Relaxed structures: Pmc21 AlGaN2(110) [wurtzite (10-10)] on Pnma SnSe(100)

3 cells of AlGaN2(110) on 5 of SnSe(100), with [1-10] along [011]; the film is strained by +4.0% and −5.0% in the plane and +0.6% along its normal. The learned potential PET-MAD placed the film on the substrate, for up to three pairs of terminations. DFT then relaxed up to 6 Å on each side of the interface, with the rest of the substrate held and the rest of the film rigid, and the same atoms of each slab alone.

The interface (42 Al, 42 Ga, 84 N, 40 Se and 40 Sn atoms), relaxed in r2SCAN+rVV10:
248
Lattice="4.1122 4.6081 0 -12.3366 9.2161 0 0 0 53.76" pbc="T T F"
Sn -5.156 4.126 6.797
Sn -1.044 4.126 6.797
Sn 3.068 4.126 6.797
Sn -9.268 8.734 6.797
Sn -5.156 8.734 6.797
Se 1.012 2.27 7.102
Se -7.212 6.878 7.102
Se -3.1 6.878 7.102
Se 1.012 6.878 7.102
Se -7.212 11.486 7.102
Se -5.158 4.575 9.499
Se -1.045 4.575 9.499
Se 3.067 4.575 9.499
Se -9.27 9.184 9.499
Se -5.158 9.184 9.499
Sn 1.01 1.81 9.801
Sn -7.215 6.418 9.801
Sn -3.103 6.418 9.801
Sn 1.01 6.418 9.801
Sn -7.215 11.026 9.801
Sn -1.028 2.869 12.561
Sn -9.252 7.477 12.561
Sn -5.14 7.477 12.561
Sn -1.028 7.477 12.561
Sn -9.252 12.085 12.561
Se -3.084 4.697 12.896
Se 1.028 4.697 12.896
Se -11.309 9.305 12.896
Se -7.196 9.305 12.896
Se -3.084 9.305 12.896
Se -1.028 2.393 15.286
Se -9.252 7.001 15.286
Se -5.14 7.001 15.286
Se -1.028 7.001 15.286
Se -9.252 11.609 15.286
Sn -3.084 5.173 15.621
Sn 1.028 5.173 15.621
Sn -11.309 9.781 15.621
Sn -7.196 9.781 15.621
Sn -3.084 9.781 15.621
Sn -5.14 4.043 18.304
Sn -1.028 4.043 18.304
Sn 3.084 4.043 18.304
Sn -9.252 8.651 18.304
Sn -5.14 8.651 18.304
Se 1.028 2.216 18.639
Se -7.196 6.824 18.639
Se -3.084 6.824 18.639
Se 1.028 6.824 18.639
Se -7.196 11.432 18.639
Se -5.14 4.519 21.029
Se -1.028 4.519 21.029
Se 3.084 4.519 21.029
Se -9.252 9.128 21.029
Se -5.14 9.128 21.029
Sn 1.028 1.739 21.364
Sn -7.196 6.347 21.364
Sn -3.084 6.347 21.364
Sn 1.028 6.347 21.364
Sn -7.196 10.956 21.364
Sn -9.229 7.82 23.639
Sn -5.299 7.593 23.809
Sn -0.877 3.596 23.924
Sn -9.131 12.415 23.949
Sn -1.077 7.697 24.348
Se 1.275 5.053 24.363
Se -3.281 9.253 24.399
Se -7.259 9.437 24.365
Se -11.149 9.513 24.38
Se -2.542 5.505 24.761
Se -6.014 7.115 26.527
Se -9.055 12.203 26.788
Se -4.517 3.593 27.279
Sn -10.941 8.822 27.376
Sn -3.055 9.542 27.395
Se -5.306 10.962 27.388
Se -0.032 1.878 27.697
Sn 1.015 5.957 27.744
Sn -8.303 9.878 27.76
Sn -3.887 6.867 27.859
N -7.114 5.42 29.635
N -11.26 8.509 29.646
Ga 1.553 2.566 29.657
N -0.921 4.564 29.712
Ga -2.413 5.662 29.738
N -5.023 7.624 29.656
Ga -6.593 8.742 29.662
N -9.195 10.668 29.672
Al -4.584 11.048 29.704
Al -0.412 0.402 29.784
N -2.998 2.279 29.759
Al -4.492 3.377 29.757
N 2.175 4.179 30.545
N -8.209 8.025 30.548
Ga -7.669 11.492 30.547
Al -1.474 3.039 30.57
N -4.066 4.979 30.577
Al -5.603 6.09 30.553
N -1.911 7.31 30.639
Ga -3.514 8.435 30.607
Al -9.743 9.155 30.59
N -6.07 10.327 30.634
N 0.042 1.918 30.721
Ga 0.546 5.299 30.666
N -1.977 3.379 32.39
Al 2.63 3.778 32.398
Ga -3.538 4.545 32.418
N -6.085 6.455 32.354
Al -1.473 6.868 32.439
Ga -7.668 7.611 32.396
N -4.039 8.862 32.424
N -10.191 9.511 32.389
Al -5.608 9.927 32.425
N -8.148 11.92 32.4
Ga 0.574 1.467 32.478
N 0.074 5.78 32.477
N -5.11 3.827 33.326
Ga -0.465 4.16 33.348
N 3.105 5.329 33.325
Al 1.596 6.477 33.336
Ga -4.571 7.244 33.332
Al -2.52 9.558 33.325
Ga -8.679 10.313 33.334
N -5.114 11.486 33.316
Al -6.638 12.611 33.326
N 1.167 3.051 33.371
N -2.959 6.122 33.358
N -7.077 9.172 33.357
Ga 3.643 4.93 35.14
N 1.107 6.83 35.112
Ga -0.47 8.002 35.14
N -3.005 9.902 35.112
Ga -4.582 11.074 35.14
N -7.117 12.974 35.112
Al 1.597 2.634 35.151
N -0.953 4.622 35.161
Al -2.515 5.706 35.151
N -5.065 7.694 35.161
Al -6.627 8.778 35.151
N -9.177 10.766 35.161
N 0.118 1.888 36.097
Ga -1.493 3.018 36.075
N 2.091 4.184 36.056
N -3.995 4.96 36.097
Al 0.567 5.317 36.061
Ga -5.605 6.09 36.075
N -2.021 7.256 36.056
N -8.107 8.032 36.097
Al -3.545 8.389 36.061
Ga -9.717 9.162 36.075
N -6.133 10.329 36.056
Al -7.657 11.462 36.061
N 0.078 5.676 37.847
N -4.035 8.748 37.847
N -8.147 11.82 37.847
Al 0.567 1.48 37.887
N -1.983 3.468 37.897
Ga 2.613 3.776 37.876
Al -3.545 4.552 37.887
N -6.095 6.54 37.897
Ga -1.499 6.848 37.876
Al -7.657 7.624 37.887
N -10.207 9.612 37.897
Ga -5.612 9.92 37.876
N -0.912 0.734 38.833
N 1.061 3.03 38.791
N -5.024 3.806 38.833
Al -0.463 4.163 38.797
N -3.051 6.103 38.791
Ga 1.59 6.472 38.81
N -9.137 6.878 38.833
Al -4.575 7.236 38.797
N -7.163 9.175 38.791
Ga -2.523 9.544 38.81
Al -8.687 10.308 38.797
Ga -6.635 12.616 38.81
N -3.012 2.314 40.633
Ga 1.583 2.622 40.611
N -0.952 4.522 40.583
Al 3.65 4.934 40.623
N -7.125 5.386 40.633
Ga -2.529 5.694 40.611
N -5.064 7.594 40.583
Al -0.462 8.007 40.623
N -11.237 8.458 40.633
Ga -6.641 8.766 40.611
N -9.177 10.666 40.583
Al -4.575 11.079 40.623
N 0.032 1.877 41.527
Al -1.492 3.01 41.532
N -4.081 4.949 41.527
Ga 0.56 5.318 41.546
Al -5.605 6.082 41.532
N -8.193 8.021 41.527
Ga -3.552 8.39 41.546
Al -9.717 9.154 41.532
Ga -7.665 11.462 41.546
N 2.17 4.188 41.568
N -1.942 7.26 41.568
N -6.054 10.332 41.568
N -1.981 3.381 43.321
N -6.093 6.453 43.321
N -10.206 9.525 43.321
Ga 0.54 1.472 43.36
Al 2.611 3.791 43.364
Ga -3.572 4.545 43.36
N 0.06 5.774 43.367
Al -1.502 6.862 43.364
Ga -7.684 7.617 43.36
N -4.052 8.846 43.367
Al -5.614 9.935 43.364
N -8.165 11.918 43.367
Ga -0.447 4.151 44.233
Al 1.596 6.459 44.221
Ga -4.56 7.223 44.233
Al -2.516 9.531 44.221
Ga -8.672 10.295 44.233
Al -6.629 12.603 44.221
N 1.15 3.027 44.299
N 3.104 5.336 44.259
N -2.962 6.099 44.299
N -1.008 8.408 44.259
N -7.075 9.171 44.299
N -5.121 11.48 44.259
N -3.023 2.259 46.049
N -7.136 5.331 46.049
N -11.248 8.403 46.049
N -0.973 4.641 46.126
N -5.085 7.713 46.126
N -9.198 10.785 46.126
Al 1.579 2.648 46.167
Ga 3.601 4.926 46.169
Al -2.534 5.72 46.167
Ga -0.511 7.998 46.169
Al -6.646 8.792 46.167
Ga -4.623 11.07 46.169
Ga -1.372 2.908 46.738
Al 0.664 5.234 46.733
Ga -5.485 5.98 46.738
Al -3.449 8.306 46.733
Ga -9.597 9.052 46.738
Al -7.561 11.379 46.733
N 0.104 1.892 46.968
N 2.063 4.195 46.971
N -4.008 4.964 46.968
N -2.049 7.267 46.971
N -8.12 8.036 46.968
N -6.162 10.339 46.971

The strained slab of Pmc21 AlGaN2(110) [wurtzite (10-10)] alone (42 Al, 42 Ga and 84 N atoms), relaxed in r2SCAN+rVV10:
168
Lattice="4.1122 4.6081 0 -12.3366 9.2161 0 0 0 30.72" pbc="T T F"
N -3.022 2.349 6.737
N -0.958 4.556 6.722
N -7.134 5.42 6.737
N -5.07 7.628 6.722
N -11.246 8.493 6.737
N -9.182 10.7 6.722
Al -0.344 0.267 6.975
Ga 1.714 2.548 6.959
Al -4.457 3.339 6.976
Ga -2.398 5.62 6.959
Al -8.569 6.411 6.976
Ga -6.511 8.692 6.959
Al -1.522 3.034 7.534
Ga 0.549 5.356 7.533
Al -5.634 6.106 7.534
Ga -3.563 8.428 7.533
Al -9.746 9.178 7.534
Ga -7.675 11.5 7.533
N 0.026 1.94 7.591
N -4.086 5.013 7.591
N -8.198 8.085 7.591
N 2.167 4.241 7.655
N -1.945 7.313 7.655
N -6.057 10.385 7.655
N -1.971 3.388 9.402
N -6.083 6.46 9.402
N -10.195 9.532 9.402
Ga 0.578 1.478 9.473
Al 2.637 3.798 9.482
Ga -3.534 4.55 9.473
N 0.07 5.792 9.452
Al -1.475 6.87 9.482
Ga -7.647 7.622 9.473
N -4.042 8.864 9.452
Al -5.587 9.942 9.482
N -8.154 11.936 9.452
N -1 0.762 10.346
N -5.112 3.834 10.346
Ga -0.469 4.191 10.347
Al 1.578 6.492 10.338
N -9.225 6.906 10.346
Ga -4.581 7.263 10.347
Al -2.534 9.564 10.338
Ga -8.693 10.335 10.347
Al -6.646 12.636 10.338
N 1.15 3.06 10.385
N -2.962 6.132 10.385
N -7.074 9.204 10.386
N 1.109 6.846 12.136
N -3.004 9.918 12.136
N -7.116 12.99 12.136
Al 1.599 2.65 12.175
N -0.951 4.638 12.185
Ga 3.644 4.946 12.164
Al -2.514 5.722 12.175
N -5.064 7.71 12.185
Ga -0.468 8.018 12.164
Al -6.626 8.794 12.175
N -9.176 10.783 12.185
Ga -4.58 11.09 12.164
N 0.119 1.904 13.121
Ga -1.492 3.034 13.099
N 2.092 4.2 13.08
N -3.993 4.976 13.121
Al 0.568 5.334 13.085
Ga -5.604 6.106 13.099
N -2.02 7.273 13.08
N -8.106 8.048 13.121
Al -3.544 8.406 13.085
Ga -9.716 9.178 13.099
N -6.132 10.345 13.08
Al -7.656 11.478 13.085
Al 0.569 1.496 14.911
N -1.981 3.484 14.921
Ga 2.614 3.792 14.899
Al -3.543 4.568 14.911
N 0.079 5.692 14.871
N -6.093 6.556 14.921
Ga -1.498 6.864 14.899
Al -7.656 7.641 14.911
N -4.033 8.764 14.871
N -10.206 9.629 14.921
Ga -5.61 9.936 14.899
N -8.146 11.836 14.871
N 1.063 3.047 15.815
Al -0.461 4.18 15.821
N -3.05 6.119 15.815
Ga 1.591 6.488 15.834
Al -4.574 7.252 15.821
N -7.162 9.191 15.815
Ga -2.521 9.56 15.834
Al -8.686 10.324 15.821
Ga -6.634 12.632 15.834
N -0.911 0.75 15.857
N -5.023 3.822 15.857
N -9.135 6.894 15.857
Ga 1.584 2.638 17.635
N -0.951 4.538 17.607
Al 3.651 4.95 17.646
Ga -2.528 5.71 17.635
N -5.063 7.61 17.607
Al -0.461 8.023 17.646
Ga -6.64 8.782 17.635
N -9.175 10.682 17.607
Al -4.573 11.095 17.646
N -3.011 2.33 17.656
N -7.123 5.402 17.656
N -11.236 8.475 17.656
N 0.033 1.893 18.551
Al -1.491 3.026 18.556
N 2.171 4.204 18.592
N -4.079 4.965 18.551
Ga 0.561 5.334 18.57
Al -5.603 6.098 18.556
N -1.941 7.276 18.592
N -8.192 8.037 18.551
Ga -3.551 8.406 18.57
Al -9.716 9.17 18.556
N -6.053 10.348 18.592
Ga -7.663 11.478 18.57
N -1.98 3.397 20.345
N -6.092 6.469 20.345
N -10.204 9.541 20.345
Ga 0.542 1.489 20.383
Al 2.612 3.807 20.388
Ga -3.571 4.561 20.383
N 0.061 5.79 20.391
Al -1.5 6.879 20.388
Ga -7.683 7.633 20.383
N -4.051 8.862 20.391
Al -5.612 9.951 20.388
N -8.163 11.934 20.391
Al 1.597 6.475 21.245
Al -2.515 9.547 21.245
Al -6.627 12.619 21.245
N 1.151 3.043 21.323
Ga -0.446 4.167 21.256
N 3.105 5.352 21.283
N -2.961 6.115 21.323
Ga -4.558 7.239 21.256
N -1.007 8.424 21.283
N -7.073 9.188 21.323
Ga -8.671 10.311 21.256
N -5.119 11.496 21.283
N -3.022 2.275 23.073
N -0.972 4.657 23.149
N -7.134 5.347 23.073
N -5.084 7.729 23.149
N -11.246 8.419 23.073
N -9.196 10.801 23.149
Al 1.58 2.664 23.19
Ga 3.603 4.942 23.192
Al -2.532 5.736 23.19
Ga -0.509 8.014 23.192
Al -6.644 8.808 23.19
Ga -4.622 11.086 23.192
Ga -1.371 2.924 23.762
Al 0.665 5.25 23.757
Ga -5.483 5.996 23.762
Al -3.447 8.323 23.757
Ga -9.596 9.068 23.762
Al -7.56 11.395 23.757
N 0.105 1.908 23.992
N 2.064 4.211 23.995
N -4.007 4.98 23.992
N -2.048 7.283 23.995
N -8.119 8.052 23.992
N -6.16 10.355 23.995
